Relaxed crystal structures

Sr2BN2F (Pnma), relaxed in HSE06:
{"group": "Pnma", "cell": {"a": 9.867, "b": 3.908, "c": 10.222}, "sites": [["Sr", "4c", 0.0278, 0.25, 0.1609], ["Sr", "4c", 0.1769, 0.25, 0.5205], ["B", "4c", 0.2295, 0.25, 0.8267], ["N", "4c", 0.1484, 0.25, 0.9326], ["N", "4c", 0.3165, 0.25, 0.7279], ["F", "4c", 0.4545, 0.25, 0.1012]]}

Sr3Ga3SbSi2O14 (P321), relaxed in HSE06:
{"group": "P321", "cell": {"a": 8.304, "c": 5.087}, "sites": [["Sr", "3e", 0.4302, 0, 0], ["Ga", "3f", 0.7483, 0, 0.5], ["Sb", "1a", 0, 0, 0], ["Si", "2d", "1/3", "2/3", 0.4671], ["O", "2d", "1/3", "2/3", 0.7806], ["O", "6g", 0.0943, 0.221, 0.7712], ["O", "6g", 0.1671, 0.693, 0.3355]]}

SrZnOSe (P63mc), relaxed in HSE06:
{"group": "P6_3mc", "cell": {"a": 4.022, "c": 11.899}, "sites": [["Sr", "2b", "1/3", "2/3", 0], ["Zn", "2a", 0, 0, 0.2176], ["O", "2a", 0, 0, 0.0585], ["Se", "2b", "1/3", "2/3", 0.2977]]}

SrHfO3 (R-3), relaxed in HSE06:
{"group": "R-3", "cell": {"a": 5.647, "c": 16.105}, "sites": [["Sr", "6c", 0, 0, 0.3659], ["Hf", "6c", 0, 0, 0.1549], ["O", "18f", 0.3179, 0.0555, 0.2397]]}

Sr2Y2Hf2O9 (P-3c1), relaxed in HSE06:
{"group": "P-3c1", "cell": {"a": 5.83, "c": 14.667}, "sites": [["Y", "4d", "1/3", "2/3", 0.0202], ["Sr", "4d", "1/3", "2/3", 0.2962], ["Hf", "4c", 0, 0, 0.1453], ["O", "6f", 0.2514, 0, 0.25], ["O", "12g", 0.0215, 0.3366, 0.9176]]}

Sr6N3Cl2F (P-3m1), relaxed in HSE06:
{"group": "P-3m1", "cell": {"a": 3.844, "c": 20.264}, "sites": [["Sr", "2c", 0, 0, 0.284], ["Sr", "2d", "1/3", "2/3", 0.0663], ["Sr", "2d", "1/3", "2/3", 0.5836], ["N", "1a", 0, 0, 0], ["N", "2d", "1/3", "2/3", 0.3502], ["Cl", "2d", "1/3", "2/3", 0.8249], ["F", "1b", 0, 0, 0.5]]}
